Relaxed surfaces of SrCoGe3 (I4mm)

Miller indices refer to the conventional cell with roughly a = 4.4 Å, c = 10.1 Å. A slab's termination, or an adsorbate's site, needn't be the most stable one. Unless it was free, the lattice is the bulk crystal's, which may come from another functional.

A (100) slab (4 Co, 12 Ge and 4 Sr atoms), relaxed in RPBE:
20
Lattice="4.4363 0 0 0 10.0916 0 0 0 22.0545" pbc="T T F"
Sr 0 0.016 7.67
Ge 2.218 2.666 7.679
Ge 0 5.785 7.673
Ge 2.218 7.437 7.683
Co 0 3.456 7.914
Ge 0 7.511 9.828
Co 2.218 8.522 9.818
Ge 2.218 0.789 9.908
Ge 0 2.489 10.04
Sr 2.218 4.98 9.98
Ge 2.218 7.535 12.015
Ge 0 5.835 12.147
Sr 0 10.026 12.074
Ge 2.218 2.465 12.226
Co 0 3.476 12.236
Co 2.218 8.502 14.141
Ge 2.218 0.74 14.382
Ge 0 2.391 14.372
Sr 2.218 5.062 14.384
Ge 0 7.711 14.375

A (100) slab with CO added as an adsorbate (1 C, 8 Co, 24 Ge, 1 O and 8 Sr atoms), relaxed in RPBE with the first 20 atoms held:
42
Lattice="8.8727 0 0 0 10.0916 0 0 0 22.0545" pbc="T T F"
Sr 0 0.016 6.42
Sr 4.436 0.016 6.42
Ge 2.218 2.666 6.429
Ge 6.654 2.666 6.429
Ge 0 5.785 6.423
Ge 4.436 5.785 6.423
Ge 2.218 7.437 6.433
Ge 6.654 7.437 6.433
Co 0 3.456 6.664
Co 4.436 3.456 6.664
Ge 0 7.511 8.578
Ge 4.436 7.511 8.578
Co 2.218 8.522 8.568
Co 6.654 8.522 8.568
Ge 2.218 0.789 8.658
Ge 6.654 0.789 8.658
Sr 2.218 4.98 8.73
Sr 6.654 4.98 8.73
Ge 0 2.489 8.79
Ge 4.436 2.489 8.79
Ge 2.218 7.559 10.829
Ge 6.655 7.56 10.758
Sr 4.438 10.04 10.835
Sr 8.871 10.04 10.835
Ge 2.218 2.509 10.929
Ge 0.002 5.835 10.886
Ge 4.434 5.835 10.886
Ge 6.655 2.465 10.958
Co 0.006 3.473 10.989
Co 4.43 3.473 10.989
Co 6.654 8.528 12.885
Ge 4.47 7.635 13.043
Ge 8.839 7.636 13.043
Ge 2.218 0.844 13.059
Ge 6.654 0.759 13.122
Ge 4.444 2.409 13.144
Ge 8.865 2.409 13.144
Sr 2.218 5.05 13.142
Sr 6.654 5.03 13.144
Co 2.218 8.542 13.097
C 2.219 8.584 14.84
O 2.219 8.581 16.012
